Relaxed point defects in InGaAgO4Au (P21/m)

Each is one defect in a periodic cell, named by the atoms that it adds and removes. Nearby atoms may have rearranged, and its site needn't be the most stable one. Unless it was free, the lattice is the bulk crystal's, which may come from another functional.

In in place of one Ag atom (Ag11Au12Ga12In13O48, charge +2), loosely relaxed in r2SCAN:
96
Lattice="-10.8463 0 -0.0099 -5.4231 9.434 -0.0049 -0.0006 0 -12.5128" pbc="T T T"
In -4.056 0.783 -12.488
In -9.477 3.934 -12.503
In -4.053 3.932 -12.485
In -14.901 7.069 -12.507
In -9.477 7.069 -12.491
O -2.234 0.785 -11.372
O -13.078 3.922 -11.382
O -7.653 3.91 -11.39
O -13.078 7.089 -11.397
O -7.658 7.079 -11.379
O -7.666 0.787 -11.334
O -10.376 2.343 -11.341
O -5.012 2.349 -11.335
O -10.403 5.499 -11.333
O -4.98 5.503 -11.331
O -15.804 8.661 -11.35
O -10.436 8.654 -11.338
Ag -2.248 0.787 -9.293
In -7.696 0.855 -9.315
Au -10.324 2.341 -9.3
Au -5.058 2.346 -9.292
Ag -13.077 3.911 -9.3
Ag -7.661 3.954 -9.304
Au -10.404 5.503 -9.29
Au -4.981 5.51 -9.285
Ag -13.093 7.056 -9.308
Ag -7.669 7.095 -9.297
Au -15.765 8.666 -9.306
Au -10.498 8.665 -9.297
O -7.667 0.785 -7.284
O -10.384 2.344 -7.26
O -10.438 8.648 -7.255
O -15.812 8.653 -7.261
O -2.246 0.783 -7.205
O -5.009 2.351 -7.248
O -13.083 3.92 -7.207
O -7.657 3.922 -7.206
O -10.401 5.494 -7.244
O -4.98 5.501 -7.238
O -13.079 7.074 -7.209
O -7.663 7.076 -7.204
Ga -4.054 0.783 -6.257
Ga -1.391 2.353 -6.263
Ga -9.459 3.922 -6.258
Ga -12.212 5.489 -6.274
Ga -6.789 5.51 -6.269
Ga -14.88 7.069 -6.266
Ga -9.458 7.058 -6.254
Ga -6.809 8.642 -6.274
Ga -9.5 0.779 -6.232
Ga -6.781 2.389 -6.231
Ga -4.037 3.935 -6.247
Ga -12.206 8.611 -6.244
O -8.582 2.326 -5.365
O -8.62 8.645 -5.355
O -14.004 8.669 -5.372
O -5.895 0.784 -5.311
O -0.451 0.783 -5.295
O -3.197 2.35 -5.346
O -11.271 3.906 -5.305
O -5.851 3.939 -5.289
O -8.586 5.488 -5.348
O -3.163 5.504 -5.341
O -11.271 7.059 -5.295
O -5.849 7.089 -5.299
Au -11.297 0.789 -3.243
Au -5.888 0.786 -3.241
Ag -8.593 2.356 -3.236
Ag -3.183 2.355 -3.216
Au -11.274 3.916 -3.238
Au -5.852 3.942 -3.232
Ag -8.584 5.502 -3.223
Ag -3.163 5.5 -3.218
Au -11.272 7.06 -3.237
Au -5.852 7.09 -3.234
Ag -14.012 8.646 -3.242
Ag -8.603 8.646 -3.224
O -5.873 0.78 -1.172
O -0.46 0.784 -1.177
O -11.279 3.916 -1.175
O -5.848 3.948 -1.179
O -11.271 7.052 -1.184
O -5.857 7.082 -1.172
O -8.598 2.346 -1.12
O -3.192 2.355 -1.102
O -8.596 5.499 -1.112
O -3.174 5.501 -1.107
O -8.615 8.645 -1.108
O -14.018 8.653 -1.126
In -6.774 2.377 -0.071
In -12.198 8.623 -0.067
In -9.501 0.782 -0.038
In -1.365 2.356 -0.013
In -12.204 5.494 -0.022
In -6.781 5.508 -0.016
In -6.788 8.645 -0.018

In in place of one Ag atom (Ag11Au12Ga12In13O48, charge +1, atomic moments summing to 0.9 μB), loosely relaxed in r2SCAN:
96
Lattice="-10.8463 0 -0.0099 -5.4231 9.434 -0.0049 -0.0006 0 -12.5128" pbc="T T T"
In -4.057 0.781 -12.487
In -9.48 3.929 -12.506
In -4.056 3.925 -12.483
In -14.902 7.068 -12.506
In -9.479 7.07 -12.486
O -7.659 0.779 -11.426
O -2.235 0.782 -11.375
O -10.384 2.339 -11.359
O -13.08 3.922 -11.384
O -7.653 3.908 -11.407
O -13.077 7.086 -11.406
O -7.656 7.072 -11.379
O -15.809 8.657 -11.359
O -5.009 2.35 -11.345
O -10.403 5.495 -11.335
O -4.982 5.5 -11.332
O -10.432 8.649 -11.348
Ag -2.246 0.787 -9.291
In -7.742 0.908 -9.324
Au -10.352 2.34 -9.3
Au -5.044 2.348 -9.292
Ag -13.087 3.915 -9.299
Ag -7.665 3.95 -9.306
Au -10.406 5.5 -9.289
Au -4.982 5.505 -9.284
Ag -13.091 7.075 -9.308
Ag -7.659 7.088 -9.293
Au -15.778 8.663 -9.305
Au -10.471 8.659 -9.296
O -7.661 0.783 -7.202
O -2.242 0.786 -7.197
O -10.394 2.353 -7.242
O -4.996 2.355 -7.238
O -13.085 3.924 -7.204
O -7.661 3.927 -7.194
O -10.404 5.499 -7.243
O -4.982 5.501 -7.235
O -13.083 7.076 -7.198
O -7.663 7.077 -7.197
O -4.973 8.648 -7.239
O -10.424 8.651 -7.242
Ga -4.044 0.785 -6.251
Ga -1.38 2.357 -6.263
Ga -9.464 3.93 -6.253
Ga -12.218 5.497 -6.273
Ga -6.795 5.505 -6.266
Ga -14.886 7.068 -6.262
Ga -9.463 7.071 -6.255
Ga -6.8 8.644 -6.27
Ga -9.479 0.781 -6.231
Ga -6.788 2.371 -6.237
Ga -4.039 3.929 -6.248
Ga -12.213 8.632 -6.247
O -11.285 0.784 -5.303
O -5.862 0.785 -5.294
O -8.594 2.352 -5.346
O -3.18 2.354 -5.34
O -11.279 3.924 -5.298
O -5.854 3.932 -5.29
O -8.596 5.503 -5.344
O -3.171 5.498 -5.337
O -11.278 7.069 -5.296
O -5.857 7.076 -5.293
O -14.019 8.645 -5.35
O -8.603 8.646 -5.346
Au -5.846 0.783 -3.242
Au -0.456 0.783 -3.235
Ag -8.599 2.371 -3.24
Ag -3.171 2.356 -3.214
Au -11.284 3.927 -3.235
Au -5.847 3.943 -3.235
Ag -8.588 5.508 -3.221
Ag -3.164 5.494 -3.215
Au -11.268 7.056 -3.239
Au -5.859 7.076 -3.23
Ag -14.02 8.629 -3.244
Ag -8.589 8.642 -3.219
O -5.85 0.777 -1.192
O -0.459 0.779 -1.18
O -11.286 3.922 -1.175
O -5.848 3.943 -1.182
O -11.271 7.05 -1.186
O -5.861 7.074 -1.171
O -14.03 8.63 -1.15
O -8.609 2.362 -1.146
O -3.185 2.353 -1.103
O -8.602 5.503 -1.113
O -3.178 5.492 -1.106
O -8.607 8.641 -1.107
In -9.487 0.777 -0.055
In -6.78 2.36 -0.086
In -12.204 8.631 -0.083
In -1.363 2.353 -0.012
In -12.206 5.495 -0.02
In -6.783 5.501 -0.02
In -6.785 8.641 -0.015

In in place of one Au atom (Ag12Au11Ga12In13O48, charge +2), loosely relaxed in r2SCAN:
96
Lattice="-10.8463 0 -0.0099 -5.4231 9.434 -0.0049 -0.0006 0 -12.5128" pbc="T T T"
In -9.485 0.768 -12.506
In -6.793 2.346 -12.5
In -9.488 3.919 -12.508
In -4.059 3.922 -12.495
In -9.49 7.062 -12.51
In -4.064 7.061 -12.501
In -4.06 0.771 -12.436
O -7.66 0.767 -11.406
O -2.228 0.771 -11.406
O -10.399 2.346 -11.357
O -13.085 3.91 -11.425
O -7.671 3.929 -11.409
O -10.412 5.494 -11.361
O -4.993 5.489 -11.353
O -13.09 7.056 -11.417
O -7.672 7.075 -11.425
O -4.986 8.632 -11.353
O -4.983 2.356 -11.338
O -10.415 8.629 -11.35
Ag -7.697 0.776 -9.292
Ag -2.228 0.781 -9.3
Au -10.402 2.355 -9.296
Au -4.99 2.361 -9.28
Ag -13.094 3.925 -9.313
Ag -7.693 3.945 -9.299
Au -10.416 5.501 -9.298
Au -5.001 5.491 -9.291
Ag -13.107 7.058 -9.309
Ag -7.682 7.079 -9.309
Au -10.418 8.643 -9.289
Au -4.987 8.637 -9.294
O -7.656 0.79 -7.165
O -2.249 0.792 -7.18
O -10.402 2.362 -7.232
O -4.987 2.362 -7.219
O -7.674 3.941 -7.174
O -2.254 3.921 -7.177
O -10.421 5.516 -7.231
O -5.006 5.497 -7.225
O -13.094 7.076 -7.186
O -7.687 7.098 -7.177
O -4.986 8.644 -7.231
O -10.415 8.662 -7.226
Ga -9.471 0.785 -6.252
Ga -4.043 0.79 -6.304
Ga -6.815 2.371 -6.284
Ga -1.372 2.362 -6.28
Ga -9.479 3.938 -6.258
Ga -4.051 3.94 -6.262
Ga -12.235 5.504 -6.286
Ga -6.818 5.519 -6.278
Ga -14.896 7.075 -6.268
Ga -9.479 7.083 -6.262
Ga -12.238 8.641 -6.273
Ga -6.797 8.653 -6.279
O -11.286 0.786 -5.292
O -8.602 2.36 -5.314
O -3.185 2.353 -5.306
O -11.289 3.939 -5.288
O -5.864 3.911 -5.261
O -8.614 5.513 -5.321
O -3.188 5.501 -5.327
O -11.285 7.107 -5.277
O -5.875 7.068 -5.283
O -14.033 8.648 -5.327
O -8.614 8.67 -5.306
O -5.857 0.798 -5.235
Au -11.275 0.764 -3.245
In -5.477 1.011 -3.218
Ag -8.626 2.336 -3.223
Ag -3.023 2.395 -3.221
Au -11.285 3.938 -3.243
Au -5.864 3.852 -3.229
Ag -14.013 5.523 -3.237
Ag -8.624 5.502 -3.231
Au -5.889 7.031 -3.24
Au -11.281 7.155 -3.239
Ag -14.064 8.619 -3.231
Ag -8.589 8.655 -3.228
O -11.287 0.773 -1.2
O -5.854 0.784 -1.216
O -11.29 3.918 -1.202
O -5.865 3.892 -1.196
O -8.61 5.49 -1.151
O -11.286 7.086 -1.204
O -5.872 7.051 -1.199
O -8.627 8.659 -1.159
O -8.593 2.34 -1.143
O -3.2 2.325 -1.147
O -3.19 5.485 -1.139
O -14.026 8.635 -1.146
In -1.357 2.343 -0.02
In -12.212 5.493 -0.038
In -6.791 5.491 -0.026
In -12.216 8.631 -0.021
In -6.783 8.635 -0.038

In in place of one Au atom (Ag12Au11Ga12In13O48, charge +1, atomic moments summing to 0.9 μB), loosely relaxed in r2SCAN:
96
Lattice="-10.8463 0 -0.0099 -5.4231 9.434 -0.0049 -0.0006 0 -12.5128" pbc="T T T"
In -9.489 0.769 -12.507
In -6.798 2.339 -12.488
In -9.49 3.915 -12.51
In -4.06 3.919 -12.495
In -9.488 7.059 -12.51
In -4.066 7.06 -12.503
In -12.22 8.631 -12.52
In -4.064 0.768 -12.436
O -7.684 0.763 -11.387
O -2.229 0.768 -11.397
O -10.408 2.346 -11.356
O -13.085 3.919 -11.419
O -7.675 3.927 -11.403
O -10.413 5.488 -11.36
O -4.992 5.49 -11.352
O -13.095 7.053 -11.412
O -7.669 7.063 -11.418
O -4.992 8.63 -11.354
O -4.982 2.361 -11.328
O -10.412 8.615 -11.339
Ag -7.703 0.777 -9.293
Ag -2.237 0.78 -9.297
Au -10.413 2.356 -9.297
Au -4.985 2.374 -9.282
Ag -13.095 3.934 -9.313
Ag -7.693 3.938 -9.297
Au -10.415 5.499 -9.299
Au -4.992 5.501 -9.292
Ag -13.106 7.066 -9.307
Ag -7.68 7.071 -9.309
Au -10.411 8.629 -9.29
Au -4.994 8.636 -9.295
O -7.684 0.793 -7.186
O -2.248 0.793 -7.185
O -10.413 2.366 -7.235
O -4.982 2.375 -7.232
O -13.093 3.939 -7.194
O -7.673 3.935 -7.178
O -10.416 5.512 -7.236
O -4.996 5.51 -7.23
O -13.092 7.084 -7.188
O -7.675 7.084 -7.185
O -10.407 8.647 -7.24
O -4.993 8.647 -7.233
Ga -9.477 0.788 -6.257
Ga -4.051 0.79 -6.301
Ga -6.811 2.361 -6.289
Ga -1.38 2.368 -6.281
Ga -9.476 3.937 -6.258
Ga -4.049 3.943 -6.264
Ga -12.229 5.512 -6.282
Ga -6.809 5.512 -6.276
Ga -14.894 7.082 -6.268
Ga -9.472 7.081 -6.264
Ga -12.231 8.654 -6.282
Ga -6.802 8.651 -6.28
O -11.288 0.788 -5.294
O -5.871 0.793 -5.306
O -8.607 2.361 -5.323
O -3.18 2.364 -5.33
O -11.286 3.942 -5.289
O -5.863 3.925 -5.277
O -8.61 5.511 -5.329
O -3.186 5.509 -5.33
O -11.284 7.096 -5.286
O -5.87 7.072 -5.283
O -14.033 8.652 -5.333
O -8.608 8.66 -5.328
Au -11.274 0.768 -3.245
In -5.459 1.002 -3.212
Ag -8.622 2.345 -3.224
Ag -2.994 2.409 -3.221
Au -11.28 3.942 -3.244
Au -5.868 3.878 -3.229
Ag -14.018 5.52 -3.237
Ag -8.61 5.502 -3.232
Au -5.877 7.042 -3.239
Au -11.286 7.124 -3.24
Ag -14.055 8.625 -3.232
Ag -8.571 8.64 -3.228
O -0.444 0.771 -1.186
O -11.291 3.917 -1.199
O -5.87 3.896 -1.18
O -11.291 7.077 -1.195
O -5.871 7.053 -1.195
O -5.869 0.775 -1.138
O -8.598 2.339 -1.136
O -3.195 2.328 -1.124
O -8.612 5.486 -1.145
O -3.192 5.485 -1.136
O -14.031 8.633 -1.141
O -8.623 8.649 -1.138
In -1.364 2.344 -0.016
In -12.214 5.492 -0.04
In -6.793 5.488 -0.028
In -6.791 8.631 -0.034
